Relaxed structures from a DFT study of randomly placed interstitial C atoms in TiSi2 (Fddd); 2.9 per 100 lattice sites

They can include metastable forms, forms that only their symmetry keeps from distorting, and reference structures, such as a clean host or a free molecule. Many lattices were held, and may come from another functional. Learned potentials proposed many of the starting structures, and made any amorphous part.

A periodic cell (6 C, 140 Si and 70 Ti atoms), relaxed in PBEsol with the lattice free:
216
Lattice="-4.7344 -12.2292 4.3221 4.7354 4.0682 12.9428 -11.8285 8.145 4.3076" pbc="T T T"
Si -1.113 -3.404 2.247
Si -1.184 -0.742 2.215
Si -3.542 0.711 2.226
Ti -3.546 -2.041 2.267
Ti -4.764 -8.253 4.265
Si -2.358 -6.859 4.311
Si -4.715 -5.447 4.257
Ti -7.118 -4.082 4.279
Ti -2.372 -4.092 4.313
Si -4.755 -2.759 4.332
Si -7.149 -1.343 4.327
Ti -4.75 -0.011 4.35
Ti 0.002 0.008 4.344
Si -7.129 1.322 4.335
Si -9.477 2.739 4.302
Ti -7.085 4.08 4.322
Si -9.471 5.39 4.318
Si -2.36 -1.338 4.357
Si -2.388 1.344 4.371
Si -4.752 2.754 4.382
Si -4.722 -10.949 4.517
Si -5.879 -4.802 6.327
Si -10.723 -7.471 6.408
Ti -8.284 -6.142 6.369
Ti -3.566 -6.12 6.423
Si -1.172 -4.784 6.432
Si -8.328 -3.386 6.447
Si -3.54 -3.365 6.433
Ti -5.946 -2.055 6.442
Ti -10.708 -1.97 6.439
Ti -12.994 1.957 6.419
Ti 1.191 2.036 6.444
Si -10.648 3.328 6.45
Si -3.585 -8.868 6.493
Si -5.929 -7.472 6.452
Si -10.655 -4.784 6.478
Ti -1.185 -2.048 6.48
Si -8.321 -0.74 6.458
Si -3.551 -0.705 6.472
Si -5.928 0.712 6.473
Si -1.189 0.693 6.476
Ti -8.313 2.022 6.48
Ti -3.549 2.039 6.511
Si -1.191 3.322 6.469
Si -5.924 3.37 6.505
Si -8.272 4.781 6.467
Ti -10.644 6.108 6.472
Ti -5.827 6.114 6.469
Ti -5.921 -10.227 6.599
Si -8.334 -8.866 6.593
Si -13.088 -0.751 6.646
Si -10.607 0.727 6.654
Si -3.446 4.629 6.696
Si -7.052 -5.391 8.421
Si -9.534 -6.859 8.455
Si -2.355 -5.452 8.529
Ti -4.772 -4.093 8.509
Ti -2.349 -8.159 8.589
Si -4.749 -6.791 8.555
Si -11.828 -5.404 8.646
Ti -14.216 -4.079 8.637
Ti -0.006 -4.078 8.598
Si -11.819 -2.776 8.629
Si -7.133 -2.757 8.569
Si -2.379 -2.734 8.617
Si -4.738 -1.375 8.556
Si -0.003 -1.333 8.605
Ti -7.132 -0.02 8.576
Ti -2.37 0.003 8.616
Si -4.733 1.326 8.631
Si -0.007 1.392 8.572
Si -11.832 2.719 8.609
Si -7.1 2.739 8.631
Si 2.374 2.759 8.558
Ti -9.465 4.05 8.607
Ti 0.027 4.169 8.556
Si -11.81 5.401 8.648
Si -7.087 5.391 8.612
Si -9.448 6.807 8.622
Si -4.738 -9.483 8.655
Ti -7.132 -8.07 8.685
Ti -9.424 -4.177 8.663
Si -14.257 -1.364 8.721
Si -9.472 -1.364 8.652
Ti -11.83 -0.035 8.725
Si -9.415 1.325 8.708
Si -2.335 2.751 8.671
Ti -4.727 4.062 8.681
Si -2.34 5.464 8.695
C -8.271 -6.098 9.831
Si -3.477 -4.619 10.511
Si -3.654 -7.6 10.558
Si -6.003 -3.56 10.562
Si -5.82 -0.534 10.556
Si 1.091 0.529 10.55
Si 1.242 3.56 10.592
Ti -1.262 -6.11 10.747
Ti -5.912 -6.137 10.79
Si -13 -4.8 10.799
Si -10.654 -3.37 10.788
Si -1.155 -3.361 10.753
Ti -12.997 -2.052 10.802
Ti -8.184 -2.054 10.812
Ti -3.625 -2.038 10.789
Ti 1.182 -2.046 10.757
Si -10.614 -0.726 10.819
Si -1.216 -0.727 10.765
Si -13.021 0.706 10.787
Si -8.257 0.691 10.79
Si -3.505 0.724 10.781
Ti -10.653 2.021 10.783
Ti -5.9 2.041 10.785
Ti -1.096 2.037 10.822
Si -8.278 3.364 10.758
Si -3.52 3.367 10.812
Si -10.634 4.763 10.767
Si -5.903 4.793 10.791
Si -1.14 4.797 10.82
Ti -8.267 6.109 10.769
Ti -3.515 6.105 10.84
Si -10.639 7.422 10.763
Si -5.912 7.45 10.809
Si -8.255 8.857 10.762
Si -15.324 -3.401 10.878
Si -8.394 -4.619 11.043
C -3.58 -6.084 11.744
C -5.907 -2.052 11.728
C 1.18 2.027 11.732
Si 0.049 -5.445 12.838
Ti -2.441 -4.145 12.829
Ti -11.804 -4.093 12.949
Si 0.021 -2.709 12.911
Si -11.808 -1.34 12.947
Si -2.366 -1.331 12.923
Ti -4.751 -0.09 12.901
Ti 0.035 0.07 12.898
Si -11.827 1.315 12.934
Si -7.075 1.277 12.918
Si -2.365 1.302 12.949
Si -9.455 2.737 12.892
Si -4.711 2.704 12.931
Ti -7.088 4.056 12.894
Si -9.465 5.394 12.899
Si -4.719 5.372 12.937
Si -7.093 6.809 12.917
Ti -9.446 8.142 12.873
Si -7.109 9.474 12.946
Si -9.462 -5.459 13.039
Ti -7.009 -4.016 12.99
Si -14.163 -2.758 12.956
Si -9.456 -2.752 12.963
Ti -9.428 -0.023 12.952
Ti -2.334 4.04 12.963
Ti 2.344 4.011 12.986
Si 0.006 5.351 12.986
Si -2.376 6.785 13.012
Ti -4.733 8.132 12.959
Si -2.271 -6.825 13.069
Si -4.784 -5.35 13.147
Si -4.661 -2.806 13.103
Si -7.136 -1.306 13.139
Si 2.423 1.308 13.14
Si -0.042 2.769 13.15
Si -1.045 -4.547 14.8
Ti -8.304 2.01 15.031
Si -10.624 3.368 15.046
Si -5.904 3.384 15.027
Si -8.285 4.736 15.013
Ti -5.896 6.115 15.044
Si -1.126 -7.612 15.059
Si -8.286 -3.37 15.131
Si 1.217 -3.33 15.085
Ti -10.642 -2.045 15.111
Ti -1.181 -2.025 15.067
Si -13.006 -0.719 15.06
Si -3.554 -0.746 15.088
Si 1.194 -0.714 15.081
Si -10.66 0.709 15.074
Si -5.907 0.671 15.09
Si -1.172 0.712 15.099
Ti -3.551 2.013 15.096
Si -3.556 4.768 15.119
Ti -1.171 6.097 15.148
Si -8.287 7.44 15.054
Si -3.557 7.436 15.119
Si -5.926 8.862 15.098
Ti -8.369 10.183 15.113
Ti -3.445 -6.101 15.235
Si -5.961 -4.785 15.247
Si -3.477 -3.394 15.167
Ti -5.902 -2.076 15.191
Si -8.345 -0.713 15.193
Si -1.246 3.373 15.204
C -1.138 -5.959 16.032
Si -7.017 2.562 17.02
Si -7.197 5.569 17.017
Si -2.315 -2.785 17.231
Ti -11.841 0.008 17.215
Si -9.471 1.315 17.243
Si -4.726 1.308 17.248
Ti -9.401 4.07 17.237
Si -9.482 6.867 17.209
Ti -7.124 8.149 17.249
Ti -4.686 -4.104 17.301
Si -7.134 -2.747 17.28
Si -9.488 -1.35 17.288
Si -4.739 -1.334 17.259
Ti -7.112 -0.01 17.279
Ti -4.826 4.065 17.268
Si -7.097 10.904 17.252
Si -2.387 -5.431 17.491
C -7.109 4.068 18.199
Ti -8.294 -2.037 19.44
Si -10.659 -0.73 19.419
Si -8.301 0.732 19.412
Ti -10.705 2.051 19.427

A periodic cell (6 C, 140 Si and 70 Ti atoms), relaxed in PBEsol with the lattice free:
216
Lattice="-11.8279 -4.0707 0.0043 2.3716 -12.2386 8.6373 -2.374 8.1525 12.9463" pbc="T T T"
Si -4.837 -1.519 0.255
Ti -8.378 -2.033 2.104
Ti -10.577 -6.114 2.154
Si -5.937 -3.357 2.175
Si -1.174 -3.367 2.18
Ti -3.533 -2.056 2.239
Si -1.159 -0.74 2.187
Si -5.92 -0.645 2.222
Si -8.343 -4.65 2.348
Si -10.639 -3.543 2.371
Si -3.428 0.502 2.438
Ti -4.726 -8.159 4.331
Si -2.38 -6.821 4.3
Si -4.734 -5.41 4.311
Si -0.021 -5.408 4.307
Ti -7.076 -4.077 4.335
Ti -2.383 -4.066 4.325
Si -0.002 -2.76 4.333
Si -9.484 -2.664 4.337
Si -7.11 -1.383 4.276
Ti -9.486 -8.161 4.395
Si -7.066 -6.782 4.406
Si -9.475 -5.461 4.391
Ti -11.852 -4.072 4.411
Si -4.751 -2.759 4.374
Si -11.852 -1.339 4.404
Si -2.366 -1.328 4.385
Ti -4.756 -0.002 4.406
Si -2.348 1.394 4.421
Si 1.236 -8.874 6.329
Si -8.374 -3.559 6.307
Si -8.176 -0.524 6.288
Si -8.267 -11.52 6.424
Ti -10.648 -10.21 6.425
Si -1.201 -7.476 6.416
Ti -5.881 -10.224 6.481
Si -8.249 -8.878 6.479
Si -3.541 -8.91 6.461
Si -5.89 -7.468 6.502
Si -10.649 -7.444 6.501
Ti -8.271 -6.136 6.527
Ti -3.546 -6.131 6.47
Si -10.677 -4.798 6.535
Si -5.902 -4.808 6.492
Si -1.199 -4.806 6.452
Si -3.558 -3.376 6.497
Ti -6.003 -2.039 6.52
Ti -1.186 -2.044 6.505
Si -3.562 -0.718 6.529
Si -5.9 0.737 6.535
Ti -10.579 -2.03 6.556
Si -10.593 0.701 6.565
Si -1.178 0.717 6.555
Ti -3.55 2.035 6.555
Si -1.198 3.369 6.55
C -8.289 -2.035 7.456
C -2.263 -12.288 7.697
Si -9.514 -15.028 8.417
Si -7.031 -13.546 8.415
Si 0.051 -9.479 8.418
Si -0.01 -6.83 8.545
Ti -9.426 -12.345 8.587
Ti -4.67 -12.25 8.612
Si -7.092 -10.96 8.642
Si -2.5 -10.66 8.582
Si -9.45 -9.568 8.558
Ti -7.096 -8.171 8.642
Ti -2.333 -8.175 8.632
Si -9.459 -6.809 8.647
Si -4.72 -6.825 8.635
Si -7.097 -5.375 8.644
Si -2.364 -5.423 8.634
Ti -0.025 -4.09 8.584
Ti -9.432 -4.002 8.643
Si -2.377 -2.753 8.64
Ti -7.136 -0.085 8.64
Si -9.421 1.313 8.63
Si -7.089 2.727 8.631
Ti -0.071 -12.161 8.656
Si -4.759 -9.45 8.657
Si -11.837 -5.398 8.665
Ti -4.747 -4.082 8.654
Si -11.83 -2.743 8.687
Si -4.745 -1.331 8.655
Ti -11.805 0.001 8.672
Ti -2.377 -0.004 8.671
Si -4.747 1.319 8.684
Si -2.382 2.74 8.69
Ti -4.745 4.074 8.66
Si -7.038 -2.785 8.837
Si -9.518 -1.292 8.854
C -8.315 -14.281 9.833
C -1.079 -10.257 9.877
Si -10.535 -8.685 10.554
Si 1.059 -7.641 10.554
Si -13.077 0.715 10.737
Ti -10.643 2.058 10.699
Si -8.24 3.407 10.711
Si -5.908 -11.52 10.789
Ti -8.338 -10.199 10.792
Ti -3.493 -10.197 10.841
Ti 1.186 -10.224 10.797
Si -5.915 -8.877 10.804
Si -8.246 -7.422 10.786
Si -3.568 -7.44 10.797
Ti -10.641 -6.11 10.796
Ti -5.91 -6.121 10.787
Ti -1.092 -6.136 10.788
Si -8.284 -4.781 10.803
Si -3.526 -4.791 10.783
Si -1.172 -3.372 10.763
Si -10.641 -3.346 10.819
Ti -3.547 -2.038 10.787
Si -5.919 -0.706 10.815
Si -1.183 -0.7 10.805
Si -8.277 0.726 10.816
Si -3.552 0.712 10.815
Ti -5.928 2.058 10.815
Ti -1.178 2.058 10.829
Si -3.565 3.389 10.822
Si -5.923 4.842 10.81
Ti -3.573 6.147 10.8
Si -5.848 -3.397 10.882
Ti -8.279 -2.034 10.903
Si -10.698 -0.67 10.912
Si -8.414 -12.78 10.992
Si -1.303 -8.716 11.03
C -10.628 -10.207 11.727
Si -11.882 1.379 12.781
Si -9.457 2.793 12.779
Si -7.098 -9.48 12.948
Ti -9.487 -8.24 12.902
Si -7.095 -6.84 12.94
Si -9.466 -5.435 12.937
Si -4.72 -5.419 12.928
Ti -11.831 -4.072 12.95
Ti -7.104 -4.078 12.947
Ti -2.332 -4.102 12.921
Si 0.011 -2.792 12.909
Si -4.708 -2.723 12.947
Si -2.367 -1.331 12.927
Ti -11.873 4.15 12.936
Si -9.5 5.36 12.945
Ti -7.117 -12.221 12.955
Si -4.725 -10.912 12.968
Ti -4.72 -8.174 12.954
Ti 0.064 -8.098 12.995
Si -2.353 -6.839 12.955
Si -9.49 -2.723 12.979
Si -11.851 -1.285 13.009
Si -7.095 -1.311 12.975
Ti -4.74 0.02 12.957
Ti -9.509 0.101 13.027
Si -7.107 1.347 12.963
Si -2.372 1.351 12.962
Si -4.74 2.766 12.962
Ti -7.134 4.076 12.955
Ti -2.352 4.122 12.968
Si -4.742 5.434 12.977
Si -2.386 6.895 12.961
Si -9.405 -10.928 13.142
Si -2.351 -9.532 13.055
Si -0.037 -5.398 13.114
C -10.619 1.935 14.204
Si -5.91 -4.793 15.045
Si -3.536 -3.377 15.039
Ti -1.171 -2.047 15.041
Ti -5.914 -10.183 15.11
Si -8.283 -8.873 15.097
Si -3.556 -8.85 15.139
Si -10.631 -7.455 15.071
Si -1.187 -7.45 15.139
Si -5.915 -7.447 15.094
Ti -8.273 -6.123 15.074
Ti -3.547 -6.124 15.077
Si -10.635 -4.791 15.07
Si -1.221 -4.761 15.141
Si -8.292 -3.388 15.075
Ti -10.65 -2.055 15.119
Ti -5.909 -2.042 15.072
Si -13.019 -0.698 15.145
Si -8.244 -0.733 15.123
Si -3.541 -0.704 15.074
Si -5.934 0.709 15.11
Si -1.189 0.711 15.084
Ti -8.368 2.041 15.096
Ti -3.563 2.044 15.101
Si -5.931 3.368 15.112
Ti -10.646 -10.203 15.2
Si -10.528 0.473 15.392
Ti -4.725 -4.079 17.133
Ti -7.083 -8.16 17.233
Si -9.438 -6.824 17.201
Si -2.316 -5.458 17.184
Si -11.825 -5.417 17.173
Si -7.063 -5.419 17.206
Ti -9.462 -4.086 17.22
Ti 0.012 -4.083 17.226
Si -11.842 -2.754 17.245
Si -7.148 -2.729 17.163
Si -2.373 -2.738 17.161
Si -4.74 -1.318 17.21
Ti -2.381 0.007 17.211
Si -9.447 -9.482 17.259
Si -4.728 -6.834 17.254
Si -0.02 -6.82 17.284
Si -9.455 -1.361 17.281
Si -3.491 -4.821 19.212
Si -5.964 -3.375 19.19
Ti -10.649 -6.124 19.292
Si -8.218 -4.789 19.309
Si -1.253 -3.377 19.286
Ti -3.584 -2.123 19.324
Si -10.64 -8.865 19.384
Si -8.278 -7.422 19.369
Ti -5.88 -6.049 19.45

A periodic cell (6 C, 140 Si and 70 Ti atoms), relaxed in PBEsol with the lattice free:
216
Lattice="-11.8332 0.0066 -4.3219 -2.3555 -12.2221 8.6315 -2.3683 8.1581 12.9581" pbc="T T T"
Si -8.26 -0.693 -2.119
Si -10.619 0.756 -2.145
Ti -10.618 -2.015 -2.035
Si -11.818 -5.412 -0.058
Si -4.657 -1.526 -0.098
Ti -9.457 -4.054 0.011
Si -7.058 -2.72 0.019
Si -9.417 1.333 0.033
Si -11.828 -2.724 0.06
Si -9.42 -1.295 0.064
Ti -11.795 0.027 0.056
Ti -7.002 0.014 0.058
Ti -2.386 0.005 0.117
C -4.732 0.029 1.008
Si -12.945 -4.753 2.049
Si -13.027 -7.465 2.05
Ti -10.627 -6.102 2.08
Si -8.267 -4.778 2.142
Si -10.626 -3.357 2.171
Si -1.149 -3.351 2.219
Si -5.899 -3.323 2.189
Ti -13.008 -2.046 2.205
Ti -8.242 -2.025 2.195
Ti -3.564 -1.95 2.211
Si -10.634 -0.71 2.203
Si -12.99 0.692 2.223
Si -8.262 0.715 2.197
Ti -10.629 2.042 2.199
Ti -5.867 1.96 2.164
Si -13.034 3.381 2.198
Si -1.211 -0.707 2.319
Si -5.966 -0.729 2.403
Si -3.492 0.759 2.408
Si -11.726 -9.68 4.06
Si -11.918 -6.665 4.065
Ti -9.549 -8.166 4.308
Si -7.141 -6.806 4.267
Si -9.477 -5.403 4.277
Si -4.76 -5.392 4.265
Ti -11.859 -4.087 4.308
Ti -7.108 -4.065 4.308
Ti -2.374 -4.074 4.318
Si -9.474 -2.743 4.331
Si -11.828 -1.328 4.343
Ti -9.457 0.008 4.346
Si -11.815 1.333 4.346
Si -9.452 2.749 4.342
Ti -11.818 4.076 4.304
Si -4.735 -2.736 4.356
Si -7.168 -1.348 4.442
Si -2.377 -1.328 4.41
Si -7.087 1.33 4.362
Si -4.738 2.756 4.354
Ti -4.725 0.011 4.471
Si -2.294 1.344 4.457
C -11.82 -8.167 5.239
Ti -3.546 -6.112 6.34
Si -13.105 4.627 6.295
Si -8.311 -11.525 6.413
Ti -10.661 -10.113 6.437
Si -5.983 -7.428 6.359
Ti -13.053 -6.181 6.418
Ti -8.312 -6.119 6.45
Si -10.663 -4.816 6.441
Si -5.909 -4.78 6.442
Si -8.361 4.782 6.389
Ti -5.912 -10.135 6.477
Si -8.297 -8.846 6.461
Si -3.525 -8.838 6.462
Si -13.016 -3.377 6.483
Si -8.282 -3.373 6.461
Si -3.546 -3.364 6.474
Ti -10.649 -2.04 6.483
Ti -5.906 -2.028 6.504
Si -13.004 -0.698 6.483
Si -8.301 -0.671 6.523
Si -10.64 0.721 6.491
Si -5.936 0.728 6.541
Ti -13.011 2.049 6.485
Ti -3.563 2.046 6.521
Ti -8.281 2.073 6.504
Si -10.651 3.378 6.477
Si -5.933 3.394 6.476
Ti -10.738 6.138 6.485
Si -10.611 -7.408 6.642
Si -3.539 -0.712 6.558
Si -13.003 -8.906 6.668
C -13.03 6.158 7.443
Si -7.198 -10.699 8.446
Si -4.755 -6.86 8.412
Si -2.346 -5.37 8.421
Si -7.152 5.391 8.436
Si -2.336 -10.909 8.633
Si -4.684 -9.432 8.649
Ti -7.049 -8.137 8.628
Si -11.838 -5.403 8.604
Si -7.086 -5.396 8.592
Ti -4.696 -4.158 8.633
Ti -9.475 -4.084 8.592
Si -11.842 -2.736 8.618
Si -7.102 -2.75 8.607
Si -14.201 -1.311 8.618
Si -9.48 -1.33 8.633
Ti -11.836 0.024 8.625
Si -9.468 1.349 8.642
Si -14.196 1.367 8.632
Si -11.831 2.8 8.625
Ti -9.461 4.12 8.637
Ti -14.164 4.19 8.636
Si -2.353 5.399 8.61
Si -9.465 6.861 8.613
Si -14.218 -9.486 8.746
Si -9.48 -9.454 8.662
Ti -11.804 -8.145 8.744
Ti -2.306 -8.098 8.658
Si -14.162 -6.781 8.697
Si -9.386 -6.807 8.7
Ti -14.192 -4.061 8.663
Si -2.368 -2.781 8.66
Si -4.739 -1.354 8.657
Ti -7.104 0.002 8.664
Ti -2.364 0.004 8.676
Si -4.739 1.333 8.665
Si -2.379 2.728 8.653
Si -7.103 2.784 8.662
Ti -4.756 4.084 8.654
Si -11.771 5.402 8.833
Si -14.234 6.899 8.864
C -3.542 -6.141 9.825
C -5.981 6.179 9.873
Ti -5.823 -6.117 10.717
Si -8.281 -4.781 10.719
Si -10.667 -3.374 10.73
Si -5.924 -3.344 10.731
Ti -8.273 -2.027 10.749
Ti -8.207 6.153 10.739
Ti -3.518 -10.198 10.817
Si -10.61 -8.871 10.842
Si -5.898 -8.893 10.805
Si -8.25 -7.48 10.795
Si -13.014 -7.439 10.821
Ti -10.652 -6.122 10.772
Si -13.007 -4.775 10.767
Ti -13.026 -2.023 10.764
Ti -3.539 -2.026 10.79
Si -10.646 -0.673 10.77
Si -5.911 -0.687 10.797
Si -13.01 0.745 10.764
Si -8.291 0.735 10.793
Si -3.545 0.713 10.805
Ti -10.644 2.081 10.778
Ti -5.913 2.067 10.808
Si -12.998 3.401 10.794
Si -8.273 3.387 10.816
Si -3.541 3.351 10.821
Si -10.565 4.802 10.886
Ti -3.517 6.121 10.86
Si -3.44 -7.621 11.02
Si -3.608 -4.59 10.957
Si -5.786 4.647 11.032
Si -5.993 7.71 10.994
Ti -7.105 -4.068 12.816
Si -9.54 -2.71 12.816
Ti -9.445 -8.128 12.949
Si -11.844 -6.785 12.939
Si -7.076 -6.822 12.892
Si -4.679 -5.479 12.892
Si -14.186 -5.431 12.875
Si -9.471 -5.376 12.881
Ti -11.84 -4.056 12.91
Si -14.2 -2.723 12.904
Si -4.752 -2.731 12.927
Si -11.831 -1.313 12.899
Si -7.106 -1.319 12.925
Ti -14.205 0.004 12.879
Ti -9.466 0.002 12.945
Ti -4.737 0.017 12.932
Si -11.821 1.336 12.909
Si -7.107 1.329 12.945
Ti -4.74 -8.16 13.005
Si -9.469 2.757 12.952
Si -4.729 2.755 12.975
Ti -7.108 4.086 13.012
Si -4.69 5.452 13.064
Si -15.304 -4.594 14.85
Si -5.879 -4.776 14.866
Si -8.37 -3.318 14.876
Ti -8.258 -6.02 15.015
Ti -15.415 -2.028 15.041
Si -13.013 -0.65 15.015
Si -5.942 -7.4 15.103
Ti -3.59 -6.095 15.102
Si -10.657 -4.785 15.057
Si -12.994 -3.354 15.07
Si -3.564 -3.344 15.096
Ti -5.974 -2.111 15.107
Ti -10.645 -2.036 15.061
Si -8.292 -0.736 15.102
Si -3.562 -0.7 15.063
Si -10.664 0.717 15.092
Si -5.922 0.7 15.078
Ti -8.287 2.042 15.093
Ti -3.543 2.057 15.094
Si -5.903 3.399 15.127
C -7.201 -4.034 16.31
Si -6.96 -5.661 17.209
Ti -14.222 -4.13 17.244
Ti -9.367 -4.128 17.234
Ti -4.855 -4.067 17.196
Si -11.804 -2.753 17.23
Si -9.49 -1.325 17.249
Si -4.717 -1.292 17.213
Ti -7.112 0.018 17.235
Si -4.738 1.341 17.197
Si -6.996 -2.542 17.478
Si -5.917 -3.389 19.493
